Relaxed structures from a DFT study of these cases:
- MoCl5 adsorbed on a full inhibitor layer of aniline (bound by aniline → C6H6N* + ½ H2; 4.3 per nm²) on bare NiAl(110)
- the reaction [C6H6N]* + MoCl5 → Cl* + [C6H6N]MoCl4 at a full inhibitor layer of aniline (bound by aniline → C6H6N* + ½ H2; 4.3 per nm²) on bare NiAl(110)
- the reaction MoCl5 → MoCl4* + Cl* at a full inhibitor layer of aniline (bound by aniline → C6H6N* + ½ H2; 4.3 per nm²) on bare NiAl(110)
- MoCl5 adsorbed on a full inhibitor layer of aniline (bound by aniline → C6H6N* + ½ H2; 4.3 per nm²), less one molecule per cell, on bare NiAl(110)

They can include metastable forms and reference structures, such as a clean host or a free molecule. Learned potentials proposed many of the starting structures, and made any amorphous part.

A slab (Al32C18Cl5H18MoN3Ni32, net moment 2.5 μB), relaxed in r2SCAN+rVV10 with the first 32 atoms held:
109
Lattice="11.4299 0 0 -5.7149 8.0822 0 0 0 30" pbc="T T F"
Al 1.429 0 6
Al 4.286 0 6
Al 7.144 0 6
Al 10.001 0 6
Ni 0 2.021 6
Ni 2.857 2.021 6
Ni 5.715 2.021 6
Ni 8.572 2.021 6
Al -1.429 4.041 6
Al 1.429 4.041 6
Al 4.286 4.041 6
Al 7.144 4.041 6
Ni -2.857 6.062 6
Ni 0 6.062 6
Ni 2.857 6.062 6
Ni 5.715 6.062 6
Ni 0 0 8.021
Ni 2.857 0 8.021
Ni 5.715 0 8.021
Ni 8.572 0 8.021
Al -1.429 2.021 8.021
Al 1.429 2.021 8.021
Al 4.286 2.021 8.021
Al 7.144 2.021 8.021
Ni -2.857 4.041 8.021
Ni 0 4.041 8.021
Ni 2.858 4.041 8.021
Ni 5.715 4.041 8.021
Al -4.286 6.062 8.021
Al -1.429 6.062 8.021
Al 1.429 6.062 8.021
Al 4.286 6.062 8.021
Al 7.163 4.03 9.934
Ni 5.7 2.029 10.043
Ni 8.622 1.986 10.016
Al -1.432 4.023 9.993
Al 1.419 4.016 10.027
Al 4.253 4.022 10.043
Ni 5.716 6.038 9.973
Ni -2.803 6.073 10.003
Al 4.3 8.049 10.014
Al -1.385 8.079 10.022
Al 1.373 8.075 9.99
Ni 2.834 2.018 10.1
Ni 0.002 6.039 10.129
Ni 2.811 6.049 10.119
Al -4.296 8.081 10.057
Ni -0.031 1.982 10.168
Ni 5.845 4.036 11.829
Ni 8.522 4.024 11.834
Ni 2.753 8.073 11.788
Ni -0.079 3.984 11.884
Ni -2.73 8.056 11.908
Al 7.165 2.018 11.987
Ni 2.764 3.961 11.994
Al 4.377 5.967 12.01
Al -4.251 6.062 11.966
Ni 5.652 8.061 11.982
Al 4.308 2.033 12.098
Ni 0.03 7.995 12.1
Al -1.499 5.979 12.246
Al 1.434 1.916 12.269
Al 1.422 5.967 12.258
Al 9.888 2.072 12.423
N 4.606 7.092 13.545
N 2.354 5.048 13.703
H 3.841 7.765 13.657
H 3.223 5.517 13.945
N 9.919 1.94 14.282
Cl 4.699 2.589 14.3
Cl 0.598 7.804 14.323
Mo 3.96 0.252 14.355
H -0.159 4.568 14.372
H 6.844 5.844 14.425
Cl 1.652 1.296 14.512
H 7.413 2.949 14.482
Cl -2.138 5.925 14.522
H -0.603 1.583 14.567
C 4.975 6.786 14.894
C 1.88 4.588 14.971
C 0.522 4.468 15.207
C 6.164 6.143 15.211
C 9.184 2.175 15.43
C 7.867 2.652 15.422
H 3.148 7.593 15.695
H 3.833 4.483 15.871
C 4.101 7.129 15.925
C 2.769 4.392 16.03
C 0.04 4.293 16.493
C 6.513 5.911 16.531
C 7.141 2.75 16.599
H 6.111 3.08 16.562
Cl 3.838 0.351 16.707
H -0.638 1.546 16.715
C 9.763 1.885 16.683
H -1.025 4.312 16.67
H 7.467 5.451 16.753
C 4.435 6.866 17.247
C 2.29 4.124 17.303
C 0.924 4.104 17.549
C 5.648 6.272 17.559
C 7.715 2.431 17.824
C 9.043 2.016 17.856
H 3.735 7.14 18.026
H 2.997 3.965 18.109
H 0.546 3.943 18.552
H 5.923 6.09 18.591
H 7.136 2.507 18.736
H 9.521 1.779 18.8
